Relaxed structures: LaIr2GeSi

Films of LaIr2GeSi with (100) faces were cut to different thicknesses. Each has the bulk's composition, and bare surfaces. The in-plane lattice was held at the bulk's, and all atoms relaxed.

The (100) surface of LaIr2GeSi (I4mm), 4.1 Å film, relaxed in r2SCAN:
10
Lattice="4.1589 0 0 0 10.5058 0 0 0 15.0648" pbc="T T F"
Ge 2.079 9.308 5.877
Ir 0 8.143 6.274
Si 2.079 1.488 6.676
La 2.079 4.808 6.828
Ir 0 2.386 7.133
Ir 2.079 7.639 7.932
La 0 10.061 8.237
Si 0 6.741 8.389
Ir 2.079 2.89 8.791
Ge 0 4.055 9.188

The (100) surface of LaIr2GeSi (I4mm), 4.1 Å film, relaxed in PBEsol:
10
Lattice="4.1296 0 0 0 10.4084 0 0 0 15.0648" pbc="T T F"
Ge 2.065 9.249 5.858
Ir 0 8.06 6.278
Si 2.065 1.45 6.645
La 2.065 4.778 6.855
Ir 0 2.353 7.151
Ir 2.065 7.558 7.914
La 0 9.982 8.21
Si 0 6.654 8.42
Ir 2.065 2.856 8.787
Ge 0 4.045 9.206

The (100) surface of LaIr2GeSi (I4mm), 8.3 Å film, relaxed in r2SCAN:
20
Lattice="4.1589 0 0 0 10.5058 0 0 0 19.1943" pbc="T T F"
Si 2.079 2.019 6.241
La 2.079 5.254 6.193
Ge 2.079 8.553 6.204
Ir 0 2.871 6.659
Ir 0 7.476 6.675
La 0 10.481 8.042
Ir 2.079 2.717 8.574
Ir 2.079 7.609 8.606
Ge 0 4.024 8.811
Si 0 6.515 8.792
Si 2.079 1.262 10.402
Ge 2.079 9.277 10.383
Ir 0 2.356 10.589
Ir 0 7.97 10.62
La 2.079 5.228 11.152
Ir 2.079 2.223 12.519
Ir 2.079 8.123 12.536
La 0 0.001 13.002
Ge 0 3.3 12.991
Si 0 7.272 12.953

The (100) surface of LaIr2GeSi (I4mm), 8.3 Å film, relaxed in PBEsol:
20
Lattice="4.1296 0 0 0 10.4084 0 0 0 19.1943" pbc="T T F"
Ge 2.065 8.549 6.206
Si 2.065 1.911 6.256
La 2.065 5.197 6.284
Ir 0 2.809 6.672
Ir 0 7.443 6.679
La 0 10.383 8.105
Ir 2.065 2.676 8.576
Ir 2.065 7.567 8.6
Ge 0 4.001 8.801
Si 0 6.451 8.779
Si 2.065 1.247 10.415
Ge 2.065 9.205 10.393
Ir 0 2.362 10.594
Ir 0 7.88 10.618
La 2.065 5.179 11.089
Ir 2.065 2.239 12.516
Ir 2.065 8.013 12.523
Si 0 7.115 12.938
La 0 10.401 12.91
Ge 0 3.345 12.988

The (100) surface of LaIr2GeSi (I4mm), 12.4 Å film, relaxed in r2SCAN:
30
Lattice="4.1589 0 0 0 10.5058 0 0 0 23.3239" pbc="T T F"
Ge 2.079 8.62 6.131
Si 2.079 1.959 6.17
La 2.079 5.277 6.21
Ir 0 2.752 6.617
Ir 0 7.567 6.619
La 0 10.49 8.114
Ir 2.079 2.653 8.571
Ir 2.079 7.682 8.586
Ge 0 3.986 8.675
Si 0 6.56 8.679
Ge 2.079 9.19 10.534
Si 2.079 1.369 10.554
Ir 0 2.518 10.65
La 2.079 5.214 10.69
Ir 0 7.816 10.667
La 0 10.466 12.634
Ir 2.079 2.563 12.656
Ir 2.079 7.77 12.673
Ge 0 3.937 12.79
Si 0 6.622 12.77
Si 2.079 1.308 14.645
Ge 2.079 9.239 14.649
Ir 0 2.43 14.738
Ir 0 7.905 14.753
La 2.079 5.237 15.21
Ir 2.079 2.314 16.705
Ir 2.079 8.004 16.707
La 0 0.025 17.113
Ge 0 3.367 17.193
Si 0 7.211 17.153

The (100) surface of LaIr2GeSi (I4mm), 12.4 Å film, relaxed in PBEsol:
30
Lattice="4.1296 0 0 0 10.4084 0 0 0 23.3239" pbc="T T F"
Si 2.065 1.831 6.228
Ge 2.065 8.624 6.171
La 2.065 5.219 6.313
Ir 0 7.531 6.65
Ir 0 2.701 6.651
La 0 10.385 8.172
Ir 2.065 2.613 8.597
Ir 2.065 7.634 8.605
Ge 0 3.967 8.692
Si 0 6.491 8.696
Si 2.065 1.324 10.574
Ge 2.065 9.137 10.557
Ir 0 2.491 10.656
La 2.065 5.171 10.691
Ir 0 7.758 10.672
La 0 10.375 12.633
Ir 2.065 2.553 12.652
Si 0 6.528 12.75
Ir 2.065 7.696 12.668
Ge 0 3.932 12.767
Si 2.065 1.287 14.628
Ge 2.065 9.171 14.632
Ir 0 2.43 14.719
Ir 0 7.818 14.727
La 2.065 5.181 15.151
Ir 2.065 2.327 16.674
Ir 2.065 7.905 16.673
La 0 0.015 17.011
Si 0 7.035 17.095
Ge 0 3.42 17.153

The (100) surface of LaIr2GeSi (I4mm), 16.5 Å film, relaxed in r2SCAN:
40
Lattice="4.1589 0 0 0 10.5058 0 0 0 27.4535" pbc="T T F"
Ge 2.079 8.616 6.102
Si 2.079 1.972 6.151
La 2.079 5.28 6.179
Ir 0 2.759 6.599
Ir 0 7.569 6.593
La 0 10.484 8.075
Ir 2.079 2.636 8.557
Ir 2.079 7.701 8.568
Ge 0 3.979 8.66
Si 0 6.572 8.656
Si 2.079 1.336 10.539
Ge 2.079 9.222 10.516
Ir 0 2.484 10.628
La 2.079 5.221 10.632
Ir 0 7.853 10.64
Ir 2.079 2.517 12.679
Ge 0 3.896 12.678
Si 0 6.653 12.682
Ir 2.079 7.813 12.68
La 0 10.476 12.669
Si 2.079 1.4 14.771
Ir 0 2.56 14.773
La 2.079 5.223 14.785
Ir 0 7.769 14.774
Ge 2.079 9.149 14.776
Ir 2.079 2.6 16.813
Ir 2.079 7.737 16.825
La 0 10.474 16.822
Ge 0 3.969 16.937
Si 0 6.589 16.915
Si 2.079 1.319 18.798
Ge 2.079 9.232 18.793
Ir 0 2.448 18.885
Ir 0 7.888 18.896
La 2.079 5.231 19.378
Ir 2.079 2.316 20.86
Ir 2.079 8.011 20.854
La 0 0.027 21.274
Si 0 7.225 21.302
Ge 0 3.364 21.351

The (100) surface of LaIr2GeSi (I4mm), 16.5 Å film, relaxed in PBEsol:
40
Lattice="4.1296 0 0 0 10.4084 0 0 0 27.4535" pbc="T T F"
Si 2.065 1.827 6.23
Ge 2.065 8.632 6.166
La 2.065 5.223 6.311
Ir 0 7.536 6.643
Ir 0 2.698 6.651
La 0 10.379 8.161
Ir 2.065 2.601 8.597
Ir 2.065 7.649 8.602
Ge 0 3.963 8.689
Si 0 6.497 8.689
Si 2.065 1.304 10.577
Ir 0 2.469 10.65
Ge 2.065 9.158 10.555
La 2.065 5.176 10.656
Ir 0 7.781 10.663
Ir 2.065 2.506 12.689
Ge 0 3.895 12.688
Si 0 6.558 12.692
Ir 2.065 7.739 12.69
La 0 10.38 12.672
Si 2.065 1.354 14.761
Ir 0 2.535 14.764
La 2.065 5.176 14.781
Ir 0 7.711 14.764
Ge 2.065 9.099 14.766
Ir 2.065 2.577 16.791
Ir 2.065 7.673 16.804
La 0 10.38 16.797
Ge 0 3.954 16.898
Si 0 6.508 16.876
Si 2.065 1.293 18.765
Ge 2.065 9.167 18.764
Ir 0 2.444 18.852
Ir 0 7.805 18.856
La 2.065 5.175 19.292
Ir 2.065 2.332 20.811
Ir 2.065 7.902 20.803
La 0 0.019 21.143
Si 0 7.031 21.224
Ge 0 3.428 21.288
